Relaxed crystal structures

NaBaN (P-1), relaxed in r2SCAN+rVV10:
{"group": "P-1", "cell": {"a": 3.957, "b": 4.408, "c": 12.69, "alpha": 94.6, "beta": 91.35, "gamma": 115.35}, "sites": [["Na", "2i", 0.1357, 0.261, 0.3933], ["Ba", "2i", 0.3905, 0.7539, 0.1168], ["N", "2i", 0.076, 0.1497, 0.0274]]}

SrN (P-62m), no spin, relaxed in r2SCAN+rVV10:
{"group": "P-62m", "cell": {"a": 6.759, "c": 5.222}, "sites": [["Sr", "3f", 0.2991, 0, 0], ["Sr", "3g", 0.6382, 0, 0.5], ["N", "2e", 0, 0, 0.3482], ["N", "4h", "1/3", "2/3", 0.1599]]}

LaAuN (C2/m), relaxed in r2SCAN+rVV10:
{"group": "C2/m", "cell": {"a": 7.608, "b": 3.787, "c": 8.461, "beta": 93.49}, "sites": [["La", "4i", 0.1462, 0, 0.1608], ["Au", "4i", 0.16, 0, 0.5881], ["N", "4i", 0.4186, 0, 0.0349]]}

AcAuN (C2/m), relaxed in r2SCAN+rVV10:
{"group": "C2/m", "cell": {"a": 7.826, "b": 3.914, "c": 8.6, "beta": 93.45}, "sites": [["Ac", "4i", 0.146, 0, 0.1657], ["Au", "4i", 0.1597, 0, 0.5814], ["N", "4i", 0.4195, 0, 0.0359]]}

AcAuN (P21/c), relaxed in r2SCAN+rVV10:
{"group": "P2_1/c", "cell": {"a": 8.822, "b": 4.354, "c": 6.808, "beta": 91.8}, "sites": [["Ac", "4e", 0.1696, 0.5515, 0.8201], ["Au", "4e", 0.4192, 0.4439, 0.172], ["N", "4e", 0.0468, 0.1165, 0.9633]]}

LiBaN (I4/mmm), relaxed in r2SCAN+rVV10:
{"group": "I4/mmm", "cell": {"a": 3.478, "c": 20.505}, "sites": [["Li", "4c", 0, 0.5, 0], ["Ba", "4e", 0, 0, 0.3711], ["N", "4e", 0, 0, 0.0692]]}

KLiN (I4/mmm), no spin, relaxed in r2SCAN+rVV10:
{"group": "I4/mmm", "cell": {"a": 3.816, "c": 11.332}, "sites": [["Li", "4c", 0, 0.5, 0], ["K", "4e", 0, 0, 0.3092], ["N", "4e", 0, 0, 0.0739]]}

NaLiN (I4/mmm), relaxed in r2SCAN+rVV10:
{"group": "I4/mmm", "cell": {"a": 3.518, "c": 16.162}, "sites": [["Li", "4c", 0, 0.5, 0], ["Na", "4e", 0, 0, 0.3527], ["N", "4e", 0, 0, 0.0462]]}

AcAuN (C2/m), relaxed in r2SCAN+rVV10:
{"group": "C2/m", "cell": {"a": 7.817, "b": 3.899, "c": 9.231, "beta": 111.14}, "sites": [["Ac", "4i", 0.7088, 0, 0.1699], ["Au", "4i", 0.1219, 0, 0.4216], ["N", "4i", 0.9248, 0, 0.0259]]}

AcGeN (C2/m), relaxed in r2SCAN+rVV10:
{"group": "C2/m", "cell": {"a": 7.418, "b": 3.936, "c": 8.854, "beta": 94.19}, "sites": [["Ac", "4i", 0.1417, 0, 0.1674], ["Ge", "4i", 0.1696, 0, 0.56], ["N", "4i", 0.432, 0, 0.0538]]}

AcSnN (C2/m), relaxed in r2SCAN+rVV10:
{"group": "C2/m", "cell": {"a": 7.864, "b": 4.096, "c": 9.114, "beta": 92.74}, "sites": [["Ac", "4i", 0.146, 0, 0.1513], ["Sn", "4i", 0.1638, 0, 0.5743], ["N", "4i", 0.4196, 0, 0.033]]}

AcSnN (C2/m), relaxed in r2SCAN+rVV10:
{"group": "C2/m", "cell": {"a": 6.984, "b": 4.758, "c": 9.185, "beta": 90.04}, "sites": [["Ac", "4i", 0.2919, 0, 0.1577], ["Sn", "4i", 0.6794, 0, 0.4278], ["N", "4g", 0, 0.1599, 0]]}

AcGeN (P21/c), relaxed in r2SCAN+rVV10:
{"group": "P2_1/c", "cell": {"a": 8.931, "b": 4.229, "c": 6.827, "beta": 91.84}, "sites": [["Ac", "4e", 0.1694, 0.5522, 0.819], ["Ge", "4e", 0.4405, 0.47, 0.1662], ["N", "4e", 0.0474, 0.1159, 0.9627]]}

AcGaN (C2/m), relaxed in r2SCAN+rVV10:
{"group": "C2/m", "cell": {"a": 7.666, "b": 4.099, "c": 8.175, "beta": 103.89}, "sites": [["Ac", "4i", 0.4107, 0, 0.1793], ["Ga", "4i", 0.1636, 0, 0.5024], ["N", "4i", 0.0927, 0, 0.0336]]}

PbAcN (C2/m), relaxed in r2SCAN+rVV10:
{"group": "C2/m", "cell": {"a": 7.95, "b": 4.061, "c": 9.338, "beta": 92.46}, "sites": [["Ac", "4i", 0.1471, 0, 0.1472], ["Pb", "4i", 0.1608, 0, 0.5844], ["N", "4i", 0.4215, 0, 0.0349]]}

AcHgN (C2/m), relaxed in r2SCAN+rVV10:
{"group": "C2/m", "cell": {"a": 7.845, "b": 3.803, "c": 9.437, "beta": 92.78}, "sites": [["Ac", "4i", 0.1465, 0, 0.1517], ["Hg", "4i", 0.1521, 0, 0.5857], ["N", "4i", 0.4277, 0, 0.0452]]}

AcSnN (C2/m), relaxed in PBEsol:
{"group": "C2/m", "cell": {"a": 7.838, "b": 4.06, "c": 9.043, "beta": 92.4}, "sites": [["Ac", "4i", 0.1463, 0, 0.1511], ["Sn", "4i", 0.1625, 0, 0.5765], ["N", "4i", 0.4201, 0, 0.032]]}

AcSnN (P21/c), relaxed in r2SCAN+rVV10:
{"group": "P2_1/c", "cell": {"a": 9.22, "b": 4.438, "c": 7.175, "beta": 91.47}, "sites": [["Ac", "4e", 0.1565, 0.5422, 0.8208], ["Sn", "4e", 0.4269, 0.4647, 0.1682], ["N", "4e", 0.0416, 0.1176, 0.9637]]}

AcSnN (P21/c), relaxed in r2SCAN+rVV10:
{"group": "P2_1/c", "cell": {"a": 9.419, "b": 4.429, "c": 7.18, "beta": 105.31}, "sites": [["Ac", "4e", 0.1586, 0.546, 0.8717], ["Sn", "4e", 0.4279, 0.4505, 0.3061], ["N", "4e", 0.0415, 0.1181, 0.9751]]}
